Relaxed point defects in ZrW2O8 (P213)

Each is one defect in a periodic cell, named by the atoms that it adds and removes. Nearby atoms may have rearranged, and its site needn't be the most stable one. Unless it was free, the lattice is the bulk crystal's, which may come from another functional.

One interstitial Ag atom (AgO64W16Zr8, charge +1), loosely relaxed in r2SCAN:
89
Lattice="9.2094 9.2094 0 9.2094 0 -9.2094 0 9.2094 -9.2094" pbc="T T T"
O 16.643 16.731 -18.076
O 14.159 15.59 -16.737
O 12.128 13.484 -16.634
Zr 11.552 11.523 -16.109
Zr 16.109 16.12 -16.131
O 10.967 9.617 -15.644
O 15.502 18.068 -15.61
O 8.811 7.38 -15.549
O 13.511 10.989 -15.492
W 10.067 8.365 -14.675
O 11.013 12.106 -14.161
O 15.634 15.508 -14.23
O 13.664 13.623 -13.961
O 9.071 9.367 -13.696
O 6.407 10.905 -13.512
O 11.031 7.486 -13.41
O 15.535 10.864 -13.364
W 14.65 14.63 -12.978
W 10.611 12.417 -12.446
O 8.884 12.021 -12.136
O 18.081 12.046 -12.125
O 10.907 14.141 -12.062
O 13.402 15.624 -12.103
O 10.889 4.952 -12.027
O 15.54 13.394 -11.989
O 6.819 6.773 -11.592
Zr 6.938 11.503 -11.612
Zr 11.515 6.909 -11.499
Zr 16.138 11.506 -11.458
Zr 11.484 16.084 -11.531
O 11.617 11.425 -11.435
O 2.784 8.835 -11.102
O 7.525 9.511 -11.067
O 12.07 8.813 -11.009
O 16.758 9.553 -10.969
O 5.003 11.021 -11.024
O 9.538 7.393 -10.908
O 14.232 11.033 -10.869
O 9.541 16.612 -10.906
W 7.827 7.79 -10.617
W 3.685 10.09 -10.175
W 12.953 10.064 -10.023
O 7.426 2.894 -9.583
O 7.407 11.922 -9.579
O 12.026 15.531 -9.561
O 12.033 6.298 -9.548
O 9.291 13.932 -9.51
O 9.374 4.788 -9.309
O 4.704 9.016 -9.235
O 13.912 9.067 -9.004
O 7.415 7.56 -8.867
O 2.822 10.94 -8.828
O 11.968 10.981 -8.804
Ag 6.6 9.971 -8.652
W 8.382 12.975 -8.418
W 8.398 3.769 -8.331
W 3.243 6.027 -7.844
W 12.434 5.998 -7.827
O 9.648 2.779 -7.471
O 4.963 6.447 -7.54
O 9.653 12.098 -7.487
O 7.471 14.205 -7.461
O 12.172 13.517 -7.428
O 7.488 4.994 -7.339
O 7.033 2.363 -7.017
Zr 6.91 6.876 -6.873
O 7.068 11.559 -6.859
Zr 11.561 11.568 -6.887
O 2.231 7.015 -6.832
O 11.44 7.018 -6.823
O 8.811 7.443 -6.392
O 10.958 9.66 -6.429
O 6.27 8.842 -6.276
O 13.507 11.017 -6.327
W 6.008 1.374 -6.024
W 5.989 10.574 -5.873
W 10.064 8.396 -5.477
O 6.448 6.311 -4.982
O 10.991 12.158 -4.941
O 4.51 4.418 -4.681
O 9.055 9.384 -4.497
O 11.003 7.486 -4.217
W 5.48 5.447 -3.707
W 1.378 3.239 -3.221
O 4.207 6.422 -2.863
O 6.378 4.215 -2.705
O 6.806 6.838 -2.382
O 2.396 2.232 -2.215
W 7.831 7.825 -1.377

One interstitial Ag atom (AgO64W16Zr8, charge +3), loosely relaxed in r2SCAN:
89
Lattice="9.2094 9.2094 0 9.2094 0 -9.2094 0 9.2094 -9.2094" pbc="T T T"
O 16.555 16.758 -18.147
O 14.286 15.361 -16.976
O 12.051 13.54 -16.557
Zr 16.16 16.09 -16.182
Zr 11.523 11.522 -15.995
O 15.395 18.035 -15.703
O 8.808 7.457 -15.643
O 10.955 9.655 -15.495
O 13.515 11.023 -15.487
W 10.035 8.344 -14.644
O 15.607 15.472 -14.307
O 11.043 12.091 -13.944
O 13.601 13.69 -13.925
O 9.046 9.244 -13.571
O 10.975 7.293 -13.497
O 6.344 10.788 -13.484
O 15.629 10.947 -13.478
W 14.643 14.667 -12.976
W 10.557 12.518 -12.298
O 18.082 12.048 -12.085
O 8.853 12.085 -12.108
O 10.816 14.253 -12.084
O 13.415 15.708 -12.125
O 10.877 4.971 -11.959
O 15.438 13.375 -11.953
O 6.931 6.772 -11.665
Zr 11.517 6.883 -11.601
O 12.061 8.977 -11.522
Zr 6.858 11.471 -11.534
Zr 16.187 11.521 -11.522
Zr 11.522 16.195 -11.482
O 11.567 11.613 -11.082
O 2.839 8.87 -10.97
O 7.5 9.524 -11.037
O 16.689 9.539 -11.045
O 14.216 10.827 -10.965
O 9.648 7.518 -10.866
O 4.981 11.059 -10.868
O 9.549 16.647 -10.902
W 7.879 7.82 -10.644
W 12.709 10.166 -10.385
W 3.741 10.092 -9.958
O 7.406 2.817 -9.591
O 12.068 6.217 -9.621
O 7.4 12.003 -9.625
O 12.06 15.542 -9.588
O 9.504 13.694 -9.499
O 9.42 4.641 -9.344
O 13.363 8.846 -9.222
O 4.72 9.073 -8.987
O 7.47 7.523 -8.922
O 11.926 10.778 -8.682
O 2.785 10.986 -8.693
W 8.433 12.884 -8.424
W 8.381 3.722 -8.331
W 12.545 5.917 -7.937
W 3.256 6.112 -7.868
Ag 12.068 9.03 -7.756
O 4.971 6.485 -7.568
O 7.658 14.258 -7.545
O 7.489 5.029 -7.443
O 9.674 11.963 -7.42
O 12.145 13.585 -7.449
O 9.605 2.807 -7.333
O 6.949 2.357 -6.968
Zr 6.909 6.95 -6.972
O 7.035 11.664 -6.981
O 2.245 7.127 -6.901
O 11.787 7.221 -6.915
Zr 11.541 11.84 -6.721
O 6.399 8.918 -6.401
O 8.889 7.351 -6.338
O 10.856 9.708 -6.337
O 13.409 10.941 -6.323
W 5.945 1.328 -5.998
W 6.035 10.633 -5.992
W 9.928 8.409 -5.343
O 6.433 6.335 -5.075
O 4.408 4.523 -4.813
O 11.027 12.138 -4.814
O 8.9 9.366 -4.372
O 10.979 7.508 -4.219
W 5.455 5.463 -3.818
W 1.384 3.249 -3.092
O 6.311 4.159 -2.887
O 4.224 6.452 -2.891
O 6.844 6.793 -2.455
O 2.365 2.265 -2.066
W 7.811 7.821 -1.436

One interstitial Ag atom (AgO64W16Zr8, charge -1), loosely relaxed in r2SCAN:
89
Lattice="9.2094 9.2094 0 9.2094 0 -9.2094 0 9.2094 -9.2094" pbc="T T T"
O 16.546 16.586 -18.175
O 14.221 15.645 -16.81
O 12.234 13.531 -16.634
Zr 16.171 16.135 -16.18
Zr 11.604 11.633 -15.971
O 8.903 7.36 -15.671
O 11.024 9.672 -15.578
O 15.572 18.098 -15.639
O 13.564 10.889 -15.546
W 10.08 8.391 -14.717
O 15.621 15.639 -14.269
O 13.51 13.914 -14.097
O 11.159 12.093 -13.956
O 8.994 9.336 -13.777
O 15.613 10.792 -13.566
O 6.405 10.888 -13.456
O 11.019 7.55 -13.411
W 14.579 14.771 -13.056
W 10.544 12.466 -12.317
O 17.978 12.042 -12.168
O 8.791 12.112 -12.199
O 15.398 13.424 -12.182
O 13.391 15.744 -12.072
O 10.887 4.999 -12.041
O 10.874 14.186 -11.938
O 6.811 6.828 -11.66
Zr 15.998 11.523 -11.584
Zr 11.534 6.922 -11.527
Zr 6.878 11.511 -11.503
Zr 11.48 16.152 -11.447
O 11.384 11.451 -11.183
O 16.503 9.557 -11.13
O 14.032 11.092 -11.055
O 7.533 9.56 -11.035
O 9.536 7.383 -10.933
O 2.805 8.843 -10.926
O 11.991 8.833 -10.928
O 4.977 11.046 -10.897
O 9.518 16.71 -10.936
W 7.823 7.827 -10.655
W 3.708 10.113 -9.978
W 12.919 10.109 -10.018
O 7.16 2.896 -9.717
O 9.64 3.938 -9.699
O 12.036 6.296 -9.568
O 7.445 12.07 -9.623
O 12.047 15.486 -9.519
O 9.383 13.932 -9.269
O 14.022 9.141 -9.121
O 4.703 9.107 -8.999
O 7.424 7.516 -8.943
O 2.803 11.033 -8.711
O 12.041 10.959 -8.667
Ag 9.027 0.629 -8.637
W 8.493 3.413 -8.516
W 8.377 12.923 -8.305
W 12.498 6.034 -7.85
W 3.28 5.98 -7.806
O 7.701 4.908 -7.701
O 5.033 6.259 -7.569
O 9.643 11.991 -7.392
O 12.095 13.502 -7.347
O 7.469 14.156 -7.331
O 9.728 2.916 -7.184
O 7.073 11.435 -7.07
O 7.015 2.405 -6.977
Zr 7.04 6.699 -7.024
O 2.364 7.064 -6.796
O 11.53 7.056 -6.824
Zr 11.54 11.55 -6.761
O 8.912 7.286 -6.435
O 6.359 8.682 -6.438
O 10.944 9.635 -6.331
O 13.504 10.992 -6.24
W 6.061 10.417 -6.067
W 6.024 1.383 -5.977
W 10.062 8.306 -5.46
O 6.553 6.16 -5.086
O 10.973 12.124 -4.794
O 4.437 4.508 -4.748
O 8.962 9.211 -4.501
O 11.026 7.454 -4.181
W 5.479 5.478 -3.785
W 1.299 3.256 -3.092
O 4.236 6.536 -2.953
O 6.257 4.215 -2.744
O 6.866 6.856 -2.479
O 2.318 2.233 -2.115
W 7.792 7.901 -1.423

One interstitial Ag atom (AgO64W16Zr8, charge +2, atomic moments summing to 0.9 μB), loosely relaxed in r2SCAN:
89
Lattice="9.2094 9.2094 0 9.2094 0 -9.2094 0 9.2094 -9.2094" pbc="T T T"
O 16.572 16.754 -18.126
O 14.232 15.443 -16.87
O 12.085 13.45 -16.64
Zr 16.147 16.111 -16.167
Zr 11.512 11.49 -16.045
O 15.426 18.067 -15.68
O 8.81 7.414 -15.6
O 10.94 9.621 -15.529
O 13.495 10.999 -15.505
W 10.037 8.335 -14.629
O 15.597 15.545 -14.28
O 11.028 12.089 -14.039
O 13.625 13.702 -13.978
O 9.04 9.264 -13.586
O 6.358 10.84 -13.494
O 15.631 10.94 -13.504
O 11.006 7.358 -13.445
W 14.634 14.683 -12.993
W 10.561 12.472 -12.364
O 8.846 12.056 -12.135
O 18.092 12.052 -12.104
O 10.828 14.205 -12.068
O 13.38 15.669 -12.117
O 15.494 13.411 -12.011
O 10.91 4.946 -11.933
O 6.843 6.814 -11.65
Zr 16.167 11.535 -11.551
Zr 11.505 6.889 -11.538
Zr 6.873 11.485 -11.539
Zr 11.486 16.139 -11.48
O 12.045 8.901 -11.221
O 11.553 11.544 -11.219
O 14.183 11.011 -11.063
O 2.847 8.828 -11.023
O 7.508 9.543 -11.019
O 16.662 9.556 -11.031
O 9.576 7.45 -10.904
O 4.991 11.026 -10.892
O 9.526 16.667 -10.895
W 7.835 7.825 -10.636
W 12.844 10.178 -10.259
W 3.743 10.043 -10.007
O 7.398 2.857 -9.621
O 12.064 6.306 -9.56
O 7.382 12.059 -9.636
O 12.04 15.545 -9.561
O 9.444 13.813 -9.427
O 9.421 4.677 -9.344
O 13.805 9.081 -9.198
O 4.72 9.02 -9.036
O 7.439 7.518 -8.914
O 2.764 10.909 -8.743
O 11.973 10.861 -8.725
W 8.379 3.736 -8.354
W 8.391 12.92 -8.404
W 12.502 5.902 -7.877
W 3.241 6.072 -7.845
Ag 12.362 8.951 -7.658
O 4.958 6.441 -7.542
O 7.572 14.242 -7.478
O 9.598 2.779 -7.395
O 7.496 5.026 -7.432
O 9.628 11.955 -7.449
O 12.124 13.548 -7.448
O 6.96 2.384 -6.993
Zr 6.904 6.939 -6.959
O 7.006 11.642 -7.013
O 2.235 7.074 -6.854
O 11.651 7.067 -6.822
Zr 11.502 11.755 -6.785
O 8.859 7.388 -6.36
O 6.36 8.903 -6.412
O 10.92 9.682 -6.311
O 13.428 10.962 -6.325
W 5.962 1.364 -6.006
W 6.015 10.619 -6.009
W 9.954 8.405 -5.366
O 6.436 6.346 -5.053
O 11.016 12.182 -4.869
O 4.425 4.519 -4.81
O 8.929 9.378 -4.403
O 10.94 7.479 -4.195
W 5.447 5.471 -3.803
W 1.396 3.241 -3.134
O 6.301 4.176 -2.857
O 4.206 6.446 -2.887
O 6.824 6.808 -2.435
O 2.377 2.218 -2.141
W 7.793 7.84 -1.422

One interstitial Ag atom (AgO128W32Zr16, atomic moments summing to 0.6 μB), relaxed in r2SCAN:
177
Lattice="9.2094 -9.2094 -9.2094 9.2094 9.2094 -9.2094 9.2094 -9.2094 9.2094" pbc="T T T"
O 18.018 -1.822 -15.589
W 15.215 1.372 -15.214
O 15.621 -2.872 -14.211
O 18.241 0.162 -13.738
O 15.596 1.678 -13.491
W 14.643 -3.764 -12.971
W 19.779 -5.986 -12.43
O 13.392 -2.79 -12.08
O 15.518 -5.033 -12.005
O 20.085 -4.265 -12.041
O 16.012 -2.419 -11.588
Zr 20.693 -2.315 -11.503
Zr 16.12 2.272 -11.531
O 11.586 -7 -11.393
O 20.764 -6.988 -11.404
O 11.603 2.202 -11.412
O 23.386 -7.346 -10.982
O 12.055 -0.416 -11.018
O 16.711 0.314 -11.016
O 14.202 -7.405 -10.92
O 18.738 -1.792 -10.906
O 14.215 1.797 -10.946
W 17.018 -1.401 -10.598
W 22.17 -8.337 -10.066
W 12.953 0.837 -10.055
W 12.939 -8.359 -10.03
O 16.6 -6.365 -9.612
O 21.233 -2.922 -9.555
O 12.015 -2.907 -9.539
O 12.01 6.305 -9.541
O 9.428 -4.601 -9.388
O 18.541 -4.46 -9.383
O 9.329 4.752 -9.324
O 23.195 -9.311 -9.088
O 13.942 -0.16 -9.063
O 13.921 -9.349 -9.026
O 16.629 -1.69 -8.874
Ag 9.413 -8.721 -8.759
O 11.978 -7.453 -8.769
O 21.21 -7.46 -8.799
O 11.992 1.731 -8.8
W 8.391 -5.524 -8.377
W 17.572 -5.457 -8.373
W 8.352 3.74 -8.338
W 12.435 -3.193 -7.822
O 18.846 -6.403 -7.487
O 14.157 -2.807 -7.528
O 9.619 2.772 -7.469
O 9.644 -6.488 -7.441
O 12.125 -4.909 -7.401
O 21.337 -4.936 -7.423
O 7.545 -4.219 -7.446
O 16.675 -4.208 -7.404
O 12.108 4.28 -7.426
O 7.461 4.968 -7.34
O 7.026 -6.833 -7.002
O 16.257 -6.825 -6.981
O 7.011 2.346 -6.974
Zr 20.744 -6.889 -6.887
Zr 16.117 -2.294 -6.916
Zr 11.53 2.32 -6.888
O 11.435 -11.404 -6.811
O 20.62 -11.415 -6.804
Zr 11.591 -6.851 -6.831
O 11.441 -2.184 -6.812
O 18.01 -11.028 -6.364
O 24.729 -9.554 -6.405
O 15.526 -9.548 -6.399
O 10.986 -8.783 -6.415
O 20.153 -8.799 -6.422
O 8.815 -1.824 -6.352
O 18.035 -1.838 -6.358
O 15.522 -0.336 -6.401
O 10.948 0.414 -6.399
O 13.531 -7.407 -6.292
O 22.708 -7.43 -6.316
O 13.492 1.786 -6.329
W 15.247 -7.83 -5.983
W 5.991 1.344 -5.983
W 15.211 1.388 -6.022
W 19.256 -10.056 -5.465
W 10.052 -10.048 -5.484
W 10.058 -0.85 -5.448
O 15.62 -12.081 -5.033
O 6.42 -2.928 -5.043
O 15.641 -2.86 -5.004
O 11.025 -6.291 -4.897
O 20.207 -6.312 -4.931
O 11 2.909 -4.931
O 13.652 4.459 -4.774
O 22.846 -4.768 -4.737
O 13.679 -4.727 -4.717
O 18.247 -9.066 -4.487
O 9.05 0.128 -4.458
O 18.274 0.138 -4.485
O 15.63 -7.531 -4.262
O 6.371 1.646 -4.258
O 15.597 1.715 -4.307
O 10.984 -10.928 -4.201
O 20.214 -10.937 -4.196
O 11.028 -1.738 -4.194
W 14.643 -12.965 -3.782
W 5.44 -3.776 -3.765
W 14.682 -3.735 -3.731
W 10.592 -5.981 -3.184
W 19.813 -6 -3.211
O 13.38 -12 -2.895
O 8.87 -6.392 -2.917
O 18.093 -6.392 -2.9
O 4.204 -2.788 -2.873
O 8.844 2.825 -2.937
O 15.544 -14.208 -2.816
O 20.103 -13.49 -2.834
O 6.322 -5.029 -2.789
O 15.567 -5.003 -2.774
O 10.893 -4.259 -2.799
O 20.127 -4.282 -2.816
O 13.421 -2.771 -2.844
O 15.982 -11.574 -2.41
O 6.83 -2.408 -2.43
O 16.046 -2.377 -2.385
Zr 20.691 -11.534 -2.295
Zr 16.136 -6.915 -2.301
Zr 11.506 -2.304 -2.279
Zr 20.699 -2.317 -2.298
Zr 6.902 2.276 -2.315
Zr 16.103 2.282 -2.341
O 11.588 -6.98 -2.167
O 16.619 0.321 -1.864
O 12.061 -9.611 -1.82
O 16.747 -8.871 -1.784
O 14.218 -7.405 -1.757
O 18.736 -1.827 -1.764
O 2.852 -0.408 -1.793
O 12.07 -0.393 -1.81
O 7.5 0.319 -1.794
O 18.722 -11.041 -1.709
O 9.543 -1.783 -1.695
W 17.013 -10.6 -1.401
W 7.817 -1.401 -1.409
W 17.044 -1.362 -1.367
W 12.97 -8.369 -0.852
O 16.575 -15.568 -0.419
O 7.403 -6.355 -0.42
O 16.589 -6.355 -0.385
O 12.019 -2.901 -0.32
O 9.356 -4.471 -0.159
O 13.968 -9.376 0.12
O 16.626 -10.914 0.32
O 16.558 -1.801 0.314
O 7.401 -1.716 0.305
O 12.029 -7.477 0.421
W 8.369 -5.465 0.837
W 12.445 -12.433 1.371
W 3.211 -3.211 1.384
W 12.411 -3.214 1.4
O 14.175 -12.065 1.656
O 9.627 -6.427 1.727
O 4.936 -2.828 1.674
O 14.127 -2.818 1.712
O 12.107 -4.935 1.796
O 7.482 -4.209 1.807
O 7.012 -6.821 2.183
Zr 16.121 -11.529 2.275
Zr 11.535 -6.895 2.325
Zr 6.894 -2.301 2.268
Zr 16.098 -2.317 2.28
O 11.463 -11.416 2.386
O 15.498 -9.587 2.819
O 10.949 -8.809 2.77
O 13.488 -7.441 2.917
W 10.068 -10.063 3.743
O 10.992 -6.326 4.288
O 13.644 -4.743 4.448
O 11.05 -10.934 4.999
W 10.585 -6.005 6.004
O 8.865 -6.402 6.303

One interstitial Na atom (NaO128W32Zr16, charge +1), loosely relaxed in r2SCAN:
177
Lattice="9.2094 -9.2094 -9.2094 9.2094 9.2094 -9.2094 9.2094 -9.2094 9.2094" pbc="T T T"
O 20.617 -2.215 -16.017
O 17.995 -1.81 -15.549
W 19.252 -0.842 -14.664
O 15.592 -2.829 -14.222
O 18.257 0.149 -13.674
O 15.6 1.68 -13.499
W 14.67 -3.747 -12.961
W 19.834 -5.982 -12.424
O 13.401 -2.791 -12.09
O 15.599 -4.998 -11.996
O 20.126 -4.262 -12.036
O 16.015 -2.402 -11.603
Zr 20.704 -2.298 -11.499
Zr 16.13 2.272 -11.548
Zr 11.497 6.897 -11.493
O 11.63 -7 -11.414
O 20.834 -6.975 -11.405
O 11.62 2.227 -11.424
O 12.072 -0.408 -11.028
O 16.725 0.321 -11.016
O 14.226 1.794 -10.955
O 23.439 -7.4 -10.937
O 14.242 -7.345 -10.947
O 18.747 -1.79 -10.918
W 17.028 -1.393 -10.609
W 12.953 -8.299 -10.083
W 12.967 0.842 -10.059
W 22.175 -8.353 -10.042
O 16.63 -6.456 -9.599
O 18.545 -4.462 -9.453
O 12.024 -2.919 -9.544
O 21.203 -2.88 -9.527
O 12.011 6.306 -9.531
O 9.348 4.789 -9.314
O 13.992 -9.248 -9.065
O 13.956 -0.157 -9.069
O 23.159 -9.338 -9.035
O 16.64 -1.687 -8.886
O 21.196 -7.459 -8.795
O 12.001 -7.434 -8.804
O 12.003 1.738 -8.801
Na 16.108 -8.505 -8.654
W 17.582 -5.43 -8.414
W 8.373 3.784 -8.319
W 12.424 -3.212 -7.82
O 9.602 -6.424 -7.479
O 18.798 -6.384 -7.482
O 16.671 -4.2 -7.454
O 14.142 -2.807 -7.512
O 12.124 -4.931 -7.404
O 21.305 -4.916 -7.425
O 7.455 -4.204 -7.413
O 9.629 2.832 -7.423
O 12.139 4.279 -7.419
O 7.47 5.016 -7.341
O 16.11 -6.846 -6.954
O 7.005 2.392 -6.982
Zr 25.297 -11.482 -6.931
Zr 11.496 -6.88 -6.881
Zr 20.741 -6.869 -6.884
Zr 16.104 -2.279 -6.933
Zr 11.545 2.319 -6.892
O 20.623 -11.39 -6.817
O 11.416 -2.2 -6.826
O 18.002 -11.005 -6.368
O 15.495 -9.517 -6.439
O 24.709 -9.525 -6.417
O 10.915 -8.798 -6.438
O 20.122 -8.771 -6.416
O 18.019 -1.824 -6.36
O 15.52 -0.334 -6.401
O 10.928 0.424 -6.404
O 22.675 -7.407 -6.305
O 8.797 -1.82 -6.333
O 13.502 1.793 -6.302
O 13.42 -7.467 -6.175
W 24.4 -7.813 -6.008
W 15.218 1.388 -5.998
W 15.141 -7.84 -5.885
W 19.254 -10.048 -5.455
W 19.256 -0.842 -5.456
W 10.054 -0.849 -5.445
O 15.642 -12.057 -4.993
O 6.395 -2.879 -5.023
O 15.67 -2.908 -5.029
O 10.975 -6.28 -4.938
O 20.189 -6.284 -4.936
O 11.047 2.923 -4.924
O 22.844 -4.757 -4.773
O 13.709 -4.789 -4.743
O 13.684 4.478 -4.744
O 18.241 -9.074 -4.466
O 18.238 0.14 -4.481
O 9.055 0.117 -4.433
O 6.38 1.651 -4.276
O 15.609 1.694 -4.278
O 11.023 -10.929 -4.198
O 20.216 -10.937 -4.195
O 15.588 -7.576 -4.182
O 11.046 -1.733 -4.205
W 5.428 -3.779 -3.777
W 14.699 -3.78 -3.767
W 14.67 -12.962 -3.735
W 10.596 -5.985 -3.211
W 19.81 -5.983 -3.209
O 8.879 -6.386 -2.899
O 18.101 -6.403 -2.884
O 4.193 -2.806 -2.867
O 13.44 -2.803 -2.882
O 8.897 2.812 -2.929
O 15.555 -14.225 -2.782
O 20.112 -13.49 -2.824
O 13.411 -12.021 -2.832
O 6.322 -5.041 -2.824
O 15.601 -5.02 -2.797
O 10.912 -4.269 -2.813
O 20.099 -4.258 -2.809
O 16.017 -11.599 -2.388
O 6.83 -2.449 -2.402
O 16.053 -2.41 -2.409
Zr 6.942 2.314 -2.4
Zr 20.699 -11.524 -2.287
Zr 11.545 -2.32 -2.304
Zr 16.132 2.274 -2.321
O 11.608 -6.993 -2.216
Zr 16.154 -6.917 -2.249
O 12.094 -9.606 -1.833
O 16.737 -8.879 -1.753
O 2.889 -0.396 -1.792
O 12.09 -0.402 -1.808
O 16.718 0.321 -1.796
O 18.748 -11.012 -1.691
O 14.228 -7.366 -1.699
O 9.565 -1.804 -1.724
O 18.761 -1.769 -1.68
O 7.503 0.305 -1.746
W 17.032 -10.605 -1.381
W 7.847 -1.435 -1.424
W 17.034 -1.395 -1.393
W 12.966 -8.351 -0.844
O 16.594 -15.569 -0.409
O 7.393 -6.378 -0.415
O 16.617 -6.33 -0.36
O 12.021 -2.905 -0.33
O 18.548 -13.68 -0.167
O 9.316 -4.462 -0.18
O 13.948 -9.351 0.15
O 16.635 -10.918 0.334
O 16.619 -1.708 0.323
O 7.445 -1.63 0.326
O 11.993 -7.462 0.405
W 17.559 -14.666 0.834
W 8.35 -5.468 0.824
W 12.417 -12.405 1.393
W 3.212 -3.207 1.394
W 12.412 -3.2 1.393
O 14.142 -12.023 1.677
O 9.62 -6.428 1.693
O 4.932 -2.782 1.688
O 14.133 -2.811 1.698
O 12.1 -4.916 1.803
O 7.449 -4.207 1.794
O 16.195 -16.013 2.204
O 7.017 -6.812 2.214
Zr 16.101 -11.508 2.285
Zr 11.522 -6.885 2.311
Zr 6.89 -2.341 2.317
O 11.431 -11.4 2.416
O 15.496 -9.543 2.778
O 10.931 -8.788 2.794
O 13.482 -7.419 2.886
W 15.194 -7.833 3.199
O 10.995 -6.301 4.279
O 13.698 -4.774 4.482
O 11.014 -10.916 5.028
W 10.607 -6 5.998
O 8.893 -6.407 6.311

One interstitial Zn atom (O64W16ZnZr8, charge +2), loosely relaxed in r2SCAN:
89
Lattice="9.2094 9.2094 0 9.2094 0 -9.2094 0 9.2094 -9.2094" pbc="T T T"
O 16.756 16.679 -18.03
O 14.151 15.692 -16.724
O 12.208 13.535 -16.621
Zr 11.4 11.63 -16.223
Zr 16.135 16.038 -16.129
O 10.692 9.764 -15.709
O 15.58 18.055 -15.722
O 13.303 11.01 -15.5
O 8.806 7.328 -15.447
W 10.036 8.404 -14.654
O 10.884 12.23 -14.277
O 15.635 15.513 -14.205
O 13.651 13.613 -13.94
O 6.513 10.866 -13.666
O 9.031 9.321 -13.602
O 15.53 10.938 -13.521
O 11.12 7.584 -13.426
W 14.681 14.584 -12.97
W 10.665 12.436 -12.509
O 9.001 11.905 -12.084
O 18.21 11.984 -12.069
O 15.643 13.325 -12.094
O 10.918 14.154 -12.052
O 10.946 4.918 -12.032
O 13.469 15.56 -12.018
Zr 7.077 11.243 -11.722
O 11.774 11.428 -11.632
Zr 16.216 11.429 -11.576
Zr 11.601 6.911 -11.538
Zr 11.561 16.062 -11.492
O 6.891 6.622 -11.418
O 5.111 10.922 -11.147
O 12.189 8.801 -11.03
O 16.732 9.468 -10.999
O 9.634 7.382 -10.902
O 14.319 11.024 -10.94
O 9.624 16.637 -10.887
O 3.036 8.75 -10.84
O 7.531 9.234 -10.796
W 7.944 7.472 -10.352
W 13.015 10.109 -10.07
W 3.792 10.198 -10.127
O 7.357 3.014 -9.694
O 7.44 11.63 -9.607
O 9.145 13.846 -9.59
O 11.955 6.335 -9.504
O 12.001 15.463 -9.515
O 8.477 5.518 -9.402
O 13.958 9.175 -8.983
O 4.926 9.496 -8.942
O 2.763 11.067 -8.901
O 11.981 11.061 -8.902
Zn 6.84 9.819 -8.848
O 7.366 7.832 -8.564
W 8.31 12.85 -8.482
W 8.116 4.051 -8.445
O 9.667 3.361 -7.858
W 3.191 6.049 -7.781
W 12.426 6.06 -7.797
O 4.909 6.462 -7.503
O 9.609 12.056 -7.531
O 7.363 14.04 -7.488
O 12.09 13.554 -7.304
O 7.149 2.339 -7.183
O 7.176 4.933 -7.177
O 6.904 11.034 -7.15
Zr 11.576 11.54 -6.948
O 11.38 7.013 -6.772
O 2.199 7.133 -6.841
Zr 6.823 6.884 -6.68
O 10.922 9.654 -6.46
O 13.575 11.013 -6.46
W 6.086 1.365 -6.186
O 8.731 7.439 -6.152
O 5.861 8.679 -6.043
W 5.753 10.45 -5.923
W 10.087 8.419 -5.402
O 11.015 12.123 -4.982
O 6.406 6.174 -4.836
O 4.524 4.225 -4.475
O 9.161 9.462 -4.401
O 11.115 7.593 -4.145
W 5.539 5.245 -3.54
W 1.487 3.197 -3.247
O 4.288 6.233 -2.664
O 6.531 3.992 -2.639
O 2.553 2.179 -2.283
O 6.915 6.673 -2.281
W 7.897 7.761 -1.344

One interstitial Zn atom (O64W16ZnZr8, charge +1, atomic moments summing to 0.9 μB), loosely relaxed in r2SCAN:
89
Lattice="9.2094 9.2094 0 9.2094 0 -9.2094 0 9.2094 -9.2094" pbc="T T T"
O 16.743 16.674 -18.04
O 14.161 15.703 -16.707
O 12.216 13.544 -16.598
Zr 11.385 11.643 -16.223
Zr 16.145 16.046 -16.127
O 10.704 9.763 -15.717
O 15.587 18.061 -15.723
O 8.818 7.328 -15.455
O 13.293 11.028 -15.489
W 10.043 8.411 -14.656
O 10.87 12.229 -14.268
O 15.648 15.538 -14.203
O 13.679 13.65 -13.934
O 9.034 9.335 -13.615
O 6.496 10.829 -13.641
O 15.54 10.949 -13.528
O 11.134 7.598 -13.44
W 14.703 14.619 -12.952
W 10.652 12.437 -12.499
O 8.998 11.901 -12.066
O 18.204 11.99 -12.069
O 15.647 13.337 -12.087
O 10.945 4.908 -12.041
O 10.903 14.159 -12.049
O 13.455 15.572 -12.021
Zr 7.097 11.147 -11.681
O 11.772 11.435 -11.624
Zr 16.216 11.438 -11.585
O 6.85 6.649 -11.465
Zr 11.568 6.917 -11.524
Zr 11.555 16.068 -11.489
O 5.107 10.916 -11.111
O 12.253 8.798 -11.047
O 16.722 9.471 -11.007
O 14.316 11.035 -10.957
O 9.707 7.413 -10.878
O 9.615 16.643 -10.894
O 3.018 8.747 -10.83
O 7.536 9.264 -10.75
W 7.951 7.373 -10.346
W 13.031 10.111 -10.074
W 3.787 10.192 -10.105
O 7.322 2.993 -9.687
O 7.431 11.699 -9.599
O 9.173 13.884 -9.554
O 8.471 5.496 -9.471
O 11.992 6.329 -9.494
O 11.992 15.449 -9.522
O 13.984 9.198 -8.976
O 4.897 9.482 -8.91
Zn 6.853 9.789 -8.871
O 2.765 11.099 -8.896
O 11.974 11.053 -8.907
W 8.116 4.045 -8.469
O 7.366 7.852 -8.536
W 8.318 12.872 -8.472
O 9.67 3.358 -7.849
W 3.188 6.041 -7.789
W 12.438 6.065 -7.785
O 4.903 6.457 -7.519
O 9.607 12.046 -7.526
O 7.364 14.05 -7.465
O 12.091 13.546 -7.31
O 7.197 4.963 -7.206
O 6.884 11.036 -7.164
O 7.155 2.347 -7.148
Zr 11.575 11.532 -6.957
O 2.199 7.129 -6.851
O 11.384 7.025 -6.773
Zr 6.824 6.906 -6.705
O 10.925 9.65 -6.464
O 13.571 11.005 -6.458
W 6.085 1.366 -6.166
O 8.737 7.435 -6.129
O 5.847 8.687 -6.036
W 5.744 10.459 -5.927
W 10.09 8.421 -5.4
O 11.004 12.117 -4.993
O 6.386 6.148 -4.86
O 4.505 4.18 -4.521
O 9.174 9.472 -4.396
O 11.118 7.591 -4.147
W 5.521 5.194 -3.572
W 1.485 3.191 -3.256
O 6.518 3.95 -2.679
O 4.275 6.17 -2.676
O 2.539 2.163 -2.293
O 6.912 6.678 -2.298
W 7.886 7.762 -1.355
